Relaxed structures from a DFT study of the reaction GeH4(g) + Cl* → H* + GeH3Cl(g) (exchange with a surface group; the two bonds swap partners) at a surface Si atom that is rebonded to a step on Cl-covered Si(001)-2×1 with rebonded SB steps

They can include metastable forms and reference structures, such as a clean host or a free molecule. Learned potentials proposed many of the starting structures, and made any amorphous part.

A slab (Cl28GeH68Si204), relaxed in r2SCAN+rVV10 with the first 128 atoms held:
301
Lattice="15.3748 0 0 0 30.7495 0 0 0 25" pbc="T T F"
H 1.922 0.789 6
H 5.766 0.789 6
H 9.609 0.789 6
H 13.453 0.789 6
H 1.922 3.055 6
H 5.766 3.055 6
H 9.609 3.055 6
H 13.453 3.055 6
H 1.922 4.633 6
H 5.766 4.633 6
H 9.609 4.633 6
H 13.453 4.633 6
H 1.922 6.899 6
H 5.766 6.899 6
H 9.609 6.899 6
H 13.453 6.899 6
H 1.922 8.476 6
H 5.766 8.476 6
H 9.609 8.476 6
H 13.453 8.476 6
H 1.922 10.742 6
H 5.766 10.742 6
H 9.609 10.742 6
H 13.453 10.742 6
H 1.922 12.32 6
H 5.766 12.32 6
H 9.609 12.32 6
H 13.453 12.32 6
H 1.922 14.586 6
H 5.766 14.586 6
H 9.609 14.586 6
H 13.453 14.586 6
H 1.922 16.164 6
H 5.766 16.164 6
H 9.609 16.164 6
H 13.453 16.164 6
H 1.922 18.43 6
H 5.766 18.43 6
H 9.609 18.43 6
H 13.453 18.43 6
H 1.922 20.007 6
H 5.766 20.007 6
H 9.609 20.007 6
H 13.453 20.007 6
H 1.922 22.273 6
H 5.766 22.273 6
H 9.609 22.273 6
H 13.453 22.273 6
H 1.922 23.851 6
H 5.766 23.851 6
H 9.609 23.851 6
H 13.453 23.851 6
H 1.922 26.117 6
H 5.766 26.117 6
H 9.609 26.117 6
H 13.453 26.117 6
H 1.922 27.695 6
H 5.766 27.695 6
H 9.609 27.695 6
H 13.453 27.695 6
H 1.922 29.961 6
H 5.766 29.961 6
H 9.609 29.961 6
H 13.453 29.961 6
Si 1.922 1.922 6.968
Si 5.766 1.922 6.968
Si 9.609 1.922 6.968
Si 13.453 1.922 6.968
Si 1.922 5.766 6.968
Si 5.766 5.766 6.968
Si 9.609 5.766 6.968
Si 13.453 5.766 6.968
Si 1.922 9.609 6.968
Si 5.766 9.609 6.968
Si 9.609 9.609 6.968
Si 13.453 9.609 6.968
Si 1.922 13.453 6.968
Si 5.766 13.453 6.968
Si 9.609 13.453 6.968
Si 13.453 13.453 6.968
Si 1.922 17.297 6.968
Si 5.766 17.297 6.968
Si 9.609 17.297 6.968
Si 13.453 17.297 6.968
Si 1.922 21.14 6.968
Si 5.766 21.14 6.968
Si 9.609 21.14 6.968
Si 13.453 21.14 6.968
Si 1.922 24.984 6.968
Si 5.766 24.984 6.968
Si 9.609 24.984 6.968
Si 13.453 24.984 6.968
Si 1.922 28.828 6.968
Si 5.766 28.828 6.968
Si 9.609 28.828 6.968
Si 13.453 28.828 6.968
Si 0 1.922 8.327
Si 3.844 1.922 8.327
Si 7.687 1.922 8.327
Si 11.531 1.922 8.327
Si 0 5.766 8.327
Si 3.844 5.766 8.327
Si 7.687 5.766 8.327
Si 11.531 5.766 8.327
Si 0 9.609 8.327
Si 3.844 9.609 8.327
Si 7.687 9.609 8.327
Si 11.531 9.609 8.327
Si 0 13.453 8.327
Si 3.844 13.453 8.327
Si 7.687 13.453 8.327
Si 11.531 13.453 8.327
Si 0 17.297 8.327
Si 3.844 17.297 8.327
Si 7.687 17.297 8.327
Si 11.531 17.297 8.327
Si 0 21.14 8.327
Si 3.844 21.14 8.327
Si 7.687 21.14 8.327
Si 11.531 21.14 8.327
Si 0 24.984 8.327
Si 3.844 24.984 8.327
Si 7.687 24.984 8.327
Si 11.531 24.984 8.327
Si 0 28.828 8.327
Si 3.844 28.828 8.327
Si 7.687 28.828 8.327
Si 11.531 28.828 8.327
Si 0 3.844 9.632
Si 3.844 3.844 9.632
Si 7.687 3.844 9.632
Si 11.531 3.844 9.632
Si 3.861 11.529 9.619
Si 7.671 11.529 9.62
Si 11.548 11.529 9.619
Si 15.36 11.53 9.619
Si 3.86 26.909 9.619
Si 7.671 26.909 9.619
Si 11.547 26.909 9.619
Si 15.358 26.909 9.619
Si 3.869 15.38 9.671
Si 7.661 15.38 9.672
Si 11.554 15.38 9.67
Si 15.353 15.38 9.671
Si 3.876 19.219 9.707
Si 7.655 19.219 9.707
Si 11.563 19.219 9.708
Si 15.341 19.219 9.707
Si 3.868 23.056 9.669
Si 7.663 23.056 9.669
Si 11.555 23.056 9.669
Si 15.35 23.056 9.669
Si 3.846 7.719 9.788
Si 7.686 7.718 9.788
Si 11.534 7.719 9.788
Si 15.372 7.718 9.787
Si 3.846 30.718 9.789
Si 7.686 30.718 9.789
Si 11.533 30.718 9.789
Si 15.373 30.718 9.789
Si 1.924 11.522 10.885
Si 9.609 11.518 10.884
Si 1.922 26.922 10.885
Si 9.609 26.921 10.885
Si 1.922 3.844 10.953
Si 5.766 3.843 10.954
Si 9.609 3.843 10.953
Si 13.453 3.844 10.954
Si 5.766 11.589 10.96
Si 13.454 11.587 10.957
Si 1.925 15.385 10.959
Si 9.608 15.387 10.956
Si 1.92 19.221 10.999
Si 9.609 19.219 11.002
Si 1.921 23.048 10.953
Si 9.609 23.048 10.954
Si 5.766 26.85 10.957
Si 13.453 26.85 10.957
Si 5.764 15.421 11.078
Si 13.453 15.43 11.07
Si 5.766 23.008 11.071
Si 13.453 23.008 11.071
Si 1.921 7.764 11.221
Si 5.766 7.781 11.232
Si 9.61 7.766 11.223
Si 13.453 7.784 11.234
Si 5.766 19.218 11.165
Si 13.452 19.22 11.166
Si 1.922 30.67 11.224
Si 5.766 30.652 11.234
Si 9.609 30.67 11.224
Si 13.453 30.653 11.234
Si 1.933 13.416 12.202
Si 9.605 13.417 12.192
Si 1.922 25.019 12.186
Si 9.609 25.019 12.186
Si 13.454 13.475 12.34
Si 1.918 17.279 12.302
Si 9.609 17.277 12.307
Si 1.921 21.162 12.307
Si 9.609 21.161 12.308
Si 5.765 24.962 12.341
Si 13.453 24.962 12.342
Si 1.921 1.991 12.424
Si 5.766 1.985 12.422
Si 9.609 1.991 12.424
Si 13.453 1.986 12.423
Si 1.922 5.696 12.425
Si 5.765 5.701 12.423
Si 9.609 5.696 12.424
Si 13.453 5.702 12.422
Si 5.762 13.469 12.361
Si 1.918 9.845 12.512
Si 9.612 9.845 12.518
Si 5.769 9.87 12.54
Si 13.454 9.873 12.547
Si 5.767 17.274 12.544
Si 13.452 17.276 12.545
Si 5.765 21.162 12.546
Si 13.452 21.163 12.547
Si 1.922 28.592 12.524
Si 5.766 28.563 12.547
Si 9.609 28.591 12.524
Si 13.453 28.563 12.547
Si -0.001 2.63 13.632
Si 3.845 2.628 13.631
Si 7.686 2.63 13.632
Si 11.533 2.631 13.632
Si -0.001 5.057 13.632
Si 3.845 5.054 13.633
Si 7.686 5.057 13.632
Si 11.533 5.057 13.632
Si 0.051 13.131 13.582
Si 3.795 13.119 13.62
Si 7.739 13.124 13.599
Si 11.481 13.131 13.581
Si 0.052 25.306 13.583
Si 3.792 25.306 13.582
Si 7.739 25.305 13.582
Si 11.479 25.306 13.583
Si 0.02 10.628 13.734
Si 3.822 10.598 13.728
Si 7.71 10.615 13.733
Si 11.513 10.627 13.734
Si 0.019 27.809 13.735
Si 3.824 27.809 13.735
Si 7.706 27.809 13.735
Si 11.512 27.809 13.735
Si 0.102 17.183 13.798
Si 3.737 17.187 13.789
Si 7.792 17.181 13.798
Si 11.427 17.182 13.799
Si 0.104 21.258 13.8
Si 3.739 21.258 13.799
Si 7.791 21.256 13.8
Si 11.426 21.257 13.801
Si 0.695 15.068 14.901
Si 3.134 15.086 14.903
Si 8.396 15.071 14.905
Si 10.835 15.066 14.901
Si 0.702 23.372 14.904
Si 3.142 23.372 14.903
Si 8.389 23.371 14.904
Si 10.829 23.371 14.904
Si 0.706 19.22 14.977
Si 3.138 19.221 14.975
Si 8.393 19.218 14.977
Si 10.825 19.218 14.977
Cl 0 1.915 15.565
Cl 3.844 1.911 15.563
Cl 7.687 1.914 15.565
Cl 11.531 1.914 15.564
Cl 0 5.773 15.565
Cl 3.844 5.759 15.57
Cl 7.687 5.77 15.566
Cl 11.531 5.774 15.564
Cl 3.801 9.783 15.626
Cl 0.023 9.937 15.679
Cl 7.728 9.877 15.66
Cl 11.515 9.935 15.678
Cl 0.018 28.502 15.68
Cl 3.826 28.501 15.679
Cl 7.705 28.501 15.68
Cl 11.513 28.502 15.679
H 5.625 12.495 16.321
Cl 0.036 15.092 16.855
Cl 7.757 15.133 16.865
Cl 11.496 15.092 16.854
Cl 3.769 15.23 16.863
Cl 0.035 19.218 16.927
Cl 3.812 19.226 16.923
Cl 7.722 19.219 16.927
Cl 11.495 19.218 16.927
Cl 0.042 23.346 16.857
Cl 3.802 23.346 16.856
Cl 7.729 23.346 16.857
Cl 11.488 23.346 16.858
Ge 5.29 12.174 17.78
H 3.779 12.105 17.935
H 5.909 10.836 18.147
H 5.85 13.272 18.669

A slab (Cl27H65Si204), relaxed in r2SCAN+rVV10 with the first 128 atoms held:
296
Lattice="15.3748 0 0 0 30.7495 0 0 0 25" pbc="T T F"
H 1.922 0.789 6
H 5.766 0.789 6
H 9.609 0.789 6
H 13.453 0.789 6
H 1.922 3.055 6
H 5.766 3.055 6
H 9.609 3.055 6
H 13.453 3.055 6
H 1.922 4.633 6
H 5.766 4.633 6
H 9.609 4.633 6
H 13.453 4.633 6
H 1.922 6.899 6
H 5.766 6.899 6
H 9.609 6.899 6
H 13.453 6.899 6
H 1.922 8.476 6
H 5.766 8.476 6
H 9.609 8.476 6
H 13.453 8.476 6
H 1.922 10.742 6
H 5.766 10.742 6
H 9.609 10.742 6
H 13.453 10.742 6
H 1.922 12.32 6
H 5.766 12.32 6
H 9.609 12.32 6
H 13.453 12.32 6
H 1.922 14.586 6
H 5.766 14.586 6
H 9.609 14.586 6
H 13.453 14.586 6
H 1.922 16.164 6
H 5.766 16.164 6
H 9.609 16.164 6
H 13.453 16.164 6
H 1.922 18.43 6
H 5.766 18.43 6
H 9.609 18.43 6
H 13.453 18.43 6
H 1.922 20.007 6
H 5.766 20.007 6
H 9.609 20.007 6
H 13.453 20.007 6
H 1.922 22.273 6
H 5.766 22.273 6
H 9.609 22.273 6
H 13.453 22.273 6
H 1.922 23.851 6
H 5.766 23.851 6
H 9.609 23.851 6
H 13.453 23.851 6
H 1.922 26.117 6
H 5.766 26.117 6
H 9.609 26.117 6
H 13.453 26.117 6
H 1.922 27.695 6
H 5.766 27.695 6
H 9.609 27.695 6
H 13.453 27.695 6
H 1.922 29.961 6
H 5.766 29.961 6
H 9.609 29.961 6
H 13.453 29.961 6
Si 1.922 1.922 6.968
Si 5.766 1.922 6.968
Si 9.609 1.922 6.968
Si 13.453 1.922 6.968
Si 1.922 5.766 6.968
Si 5.766 5.766 6.968
Si 9.609 5.766 6.968
Si 13.453 5.766 6.968
Si 1.922 9.609 6.968
Si 5.766 9.609 6.968
Si 9.609 9.609 6.968
Si 13.453 9.609 6.968
Si 1.922 13.453 6.968
Si 5.766 13.453 6.968
Si 9.609 13.453 6.968
Si 13.453 13.453 6.968
Si 1.922 17.297 6.968
Si 5.766 17.297 6.968
Si 9.609 17.297 6.968
Si 13.453 17.297 6.968
Si 1.922 21.14 6.968
Si 5.766 21.14 6.968
Si 9.609 21.14 6.968
Si 13.453 21.14 6.968
Si 1.922 24.984 6.968
Si 5.766 24.984 6.968
Si 9.609 24.984 6.968
Si 13.453 24.984 6.968
Si 1.922 28.828 6.968
Si 5.766 28.828 6.968
Si 9.609 28.828 6.968
Si 13.453 28.828 6.968
Si 0 1.922 8.327
Si 3.844 1.922 8.327
Si 7.687 1.922 8.327
Si 11.531 1.922 8.327
Si 0 5.766 8.327
Si 3.844 5.766 8.327
Si 7.687 5.766 8.327
Si 11.531 5.766 8.327
Si 0 9.609 8.327
Si 3.844 9.609 8.327
Si 7.687 9.609 8.327
Si 11.531 9.609 8.327
Si 0 13.453 8.327
Si 3.844 13.453 8.327
Si 7.687 13.453 8.327
Si 11.531 13.453 8.327
Si 0 17.297 8.327
Si 3.844 17.297 8.327
Si 7.687 17.297 8.327
Si 11.531 17.297 8.327
Si 0 21.14 8.327
Si 3.844 21.14 8.327
Si 7.687 21.14 8.327
Si 11.531 21.14 8.327
Si 0 24.984 8.327
Si 3.844 24.984 8.327
Si 7.687 24.984 8.327
Si 11.531 24.984 8.327
Si 0 28.828 8.327
Si 3.844 28.828 8.327
Si 7.687 28.828 8.327
Si 11.531 28.828 8.327
Si 0 3.844 9.632
Si 3.844 3.844 9.632
Si 7.687 3.844 9.632
Si 11.531 3.844 9.632
Si 3.859 11.528 9.619
Si 7.67 11.529 9.617
Si 11.548 11.528 9.618
Si 15.358 11.527 9.621
Si 3.86 26.909 9.619
Si 7.671 26.909 9.619
Si 11.547 26.909 9.619
Si 15.359 26.909 9.619
Si 3.868 15.381 9.669
Si 7.663 15.381 9.669
Si 11.555 15.381 9.669
Si 15.351 15.381 9.669
Si 3.876 19.218 9.708
Si 7.655 19.218 9.708
Si 11.563 19.218 9.708
Si 15.342 19.218 9.708
Si 3.868 23.056 9.669
Si 7.663 23.056 9.669
Si 11.555 23.056 9.669
Si 15.35 23.056 9.669
Si 3.847 7.72 9.79
Si 7.685 7.719 9.789
Si 11.532 7.72 9.79
Si 15.373 7.72 9.79
Si 3.845 30.717 9.789
Si 7.685 30.718 9.789
Si 11.533 30.717 9.789
Si 15.373 30.717 9.789
Si 1.922 11.514 10.887
Si 9.61 11.516 10.88
Si 1.922 26.921 10.885
Si 9.609 26.921 10.885
Si 1.922 3.843 10.953
Si 5.765 3.843 10.953
Si 9.609 3.844 10.953
Si 13.453 3.843 10.954
Si 5.765 11.586 10.955
Si 13.452 11.584 10.96
Si 1.922 15.389 10.954
Si 9.609 15.389 10.954
Si 1.922 19.218 11.003
Si 9.609 19.218 11.003
Si 1.922 23.047 10.954
Si 9.609 23.047 10.954
Si 5.766 26.85 10.957
Si 13.453 26.85 10.957
Si 5.766 15.428 11.071
Si 13.453 15.429 11.071
Si 5.766 23.007 11.071
Si 13.453 23.007 11.071
Si 1.923 7.767 11.225
Si 5.767 7.788 11.237
Si 9.608 7.77 11.226
Si 13.453 7.784 11.236
Si 5.765 19.218 11.167
Si 13.453 19.218 11.167
Si 1.922 30.67 11.225
Si 5.765 30.653 11.234
Si 9.609 30.67 11.224
Si 13.453 30.652 11.235
Si 1.922 13.418 12.186
Si 9.609 13.416 12.183
Si 1.922 25.019 12.186
Si 9.609 25.019 12.186
Si 5.767 13.473 12.339
Si 13.454 13.474 12.341
Si 1.922 17.276 12.308
Si 9.609 17.275 12.308
Si 1.922 21.161 12.308
Si 9.609 21.16 12.309
Si 5.766 24.962 12.342
Si 13.453 24.961 12.342
Si 1.922 1.991 12.424
Si 5.765 1.985 12.422
Si 9.61 1.991 12.424
Si 13.453 1.985 12.422
Si 1.922 5.696 12.425
Si 5.765 5.702 12.422
Si 9.609 5.697 12.424
Si 13.453 5.701 12.423
Si 1.924 9.844 12.529
Si 5.777 9.88 12.55
Si 9.598 9.853 12.521
Si 5.766 17.274 12.546
Si 13.453 17.274 12.547
Si 5.766 21.162 12.547
Si 13.453 21.162 12.547
Si 1.922 28.591 12.524
Si 5.766 28.563 12.547
Si 9.609 28.591 12.524
Si 13.453 28.562 12.548
Si 13.451 9.872 12.555
Si -0.001 2.63 13.632
Si 3.845 2.629 13.633
Si 7.686 2.626 13.632
Si 11.533 2.631 13.632
Si -0.001 5.056 13.632
Si 3.846 5.056 13.632
Si 7.685 5.053 13.629
Si 11.532 5.057 13.631
Si 0.052 13.132 13.583
Si 3.793 13.132 13.581
Si 7.74 13.122 13.58
Si 11.479 13.132 13.58
Si 0.052 25.305 13.583
Si 3.792 25.305 13.583
Si 7.739 25.305 13.583
Si 11.479 25.305 13.583
Si 0.02 10.629 13.738
Si 3.833 10.628 13.732
Si 11.501 10.629 13.729
Si 0.019 27.808 13.735
Si 3.825 27.809 13.735
Si 7.707 27.809 13.736
Si 11.512 27.808 13.736
Si 7.71 10.628 13.752
Si 0.104 17.18 13.801
Si 3.74 17.18 13.801
Si 7.791 17.178 13.8
Si 11.426 17.179 13.801
Si 0.104 21.256 13.801
Si 3.739 21.257 13.801
Si 7.792 21.255 13.801
Si 11.427 21.256 13.801
Si 0.702 15.066 14.904
Si 3.143 15.065 14.903
Si 8.387 15.06 14.9
Si 10.828 15.064 14.902
Si 0.702 23.371 14.904
Si 3.142 23.371 14.904
Si 8.389 23.37 14.904
Si 10.829 23.37 14.904
Si 0.706 19.218 14.978
Si 3.138 19.218 14.978
Si 8.393 19.216 14.978
Si 10.825 19.217 14.978
H 7.721 10.132 15.155
Cl 0 1.915 15.566
Cl 3.844 1.912 15.565
Cl 7.687 1.906 15.563
Cl 11.531 1.917 15.565
Cl 0 5.772 15.565
Cl 3.844 5.772 15.566
Cl 7.686 5.764 15.566
Cl 11.532 5.773 15.564
Cl 0.018 9.94 15.684
Cl 3.869 9.943 15.682
Cl 11.449 9.943 15.679
Cl 0.019 28.5 15.68
Cl 3.827 28.502 15.679
Cl 7.705 28.501 15.68
Cl 11.512 28.5 15.68
Cl 0.044 15.091 16.858
Cl 3.801 15.09 16.858
Cl 7.73 15.087 16.856
Cl 11.486 15.088 16.857
Cl 0.035 19.217 16.928
Cl 3.809 19.218 16.927
Cl 7.722 19.216 16.928
Cl 11.496 19.217 16.928
Cl 0.043 23.346 16.858
Cl 3.801 23.346 16.858
Cl 7.731 23.346 16.859
Cl 11.487 23.346 16.859
